Relaxed surfaces of Ti3N2Ge2 (P-3m1)

Miller indices refer to the conventional cell with roughly a = 3.0 Å, c = 11.3 Å. A slab's termination, or an adsorbate's site, needn't be the most stable one. Unless it was free, the lattice is the bulk crystal's, which may come from another functional.

A (0001) slab (2 Ge, 2 N and 3 Ti atoms), relaxed in r2SCAN:
7
Lattice="3.0165 0 0 -1.5082 2.6123 0 0 0 23.4776" pbc="T T F"
Ge 0 0 7.144
Ti 1.508 0.871 9.392
N 0 1.742 10.496
Ti 0 0 11.739
N 1.508 0.871 12.982
Ti 0 1.742 14.085
Ge 0 0 16.333

A (10-12) slab (10 Ge, 10 N and 15 Ti atoms), relaxed in r2SCAN:
35
Lattice="3.0165 0 0 0 12.3595 0 0 0 25.3037" pbc="T T F"
Ge 0 3.933 7.3
Ti 1.508 1.744 7.494
N 0 0.393 7.637
Ge 0 6.326 8.036
Ti 1.508 11.32 8.081
N 0 9.827 8.187
Ti 1.508 8.452 8.477
Ge 1.508 2.915 9.74
Ti 0 0.707 9.806
N 1.508 11.632 10.058
Ti 0 10.147 10.336
N 1.508 8.674 10.516
Ge 1.508 5.11 10.721
Ti 0 7.237 10.816
Ti 1.508 11.937 12.098
Ge 0 1.757 12.177
N 0 10.527 12.429
Ti 1.508 9.047 12.652
N 0 7.566 12.875
Ge 0 3.977 13.127
Ti 1.508 6.156 13.206
Ti 0 10.857 14.488
Ge 1.508 0.623 14.582
N 1.508 9.419 14.787
Ti 0 7.946 14.967
N 1.508 6.461 15.246
Ti 0 5.027 15.498
Ge 1.508 2.818 15.564
Ti 1.508 9.641 16.827
N 0 8.266 17.117
Ti 1.508 6.773 17.222
Ge 0 11.767 17.268
N 0 5.341 17.666
Ti 1.508 3.989 17.81
Ge 0 1.801 18.004

A (10-13) slab (10 Ge, 10 N and 15 Ti atoms), relaxed in r2SCAN:
35
Lattice="3.0165 0 0 1.5082 13.6704 0 0 0 24.0129" pbc="T T F"
Ge 3.017 5.727 7.065
N 3.017 12.212 7.735
N 3.017 9.261 7.769
Ti 1.509 13.56 7.784
Ge 1.509 2.049 7.894
Ti 1.509 7.906 7.879
Ti 1.509 10.75 7.94
Ge 1.508 4.255 9.026
Ti 3.016 6.255 9.877
N 1.508 7.74 9.88
Ti 3.017 12.145 9.922
Ti 3.017 9.233 9.979
N 1.509 10.716 9.978
Ge 3.016 0.631 10.22
Ge 3.016 2.64 11.5
N 3.016 6.163 11.929
Ti 1.508 4.711 11.957
Ti 1.508 7.68 12.006
N 3.017 9.197 12.084
Ti 1.509 10.649 12.056
Ge 3.017 12.72 12.512
Ge 1.508 1.058 13.793
N 1.508 4.644 14.035
Ti 3.016 6.127 14.034
Ti 3.016 3.214 14.091
N 1.508 7.619 14.133
Ti 3.017 9.105 14.135
Ge 1.508 11.105 14.987
Ti 1.508 4.609 16.073
Ti 1.508 7.454 16.134
Ge 1.508 13.31 16.119
Ti 1.507 1.8 16.229
N 3.016 6.099 16.244
N 3.016 3.147 16.278
Ge 3.016 9.633 16.948
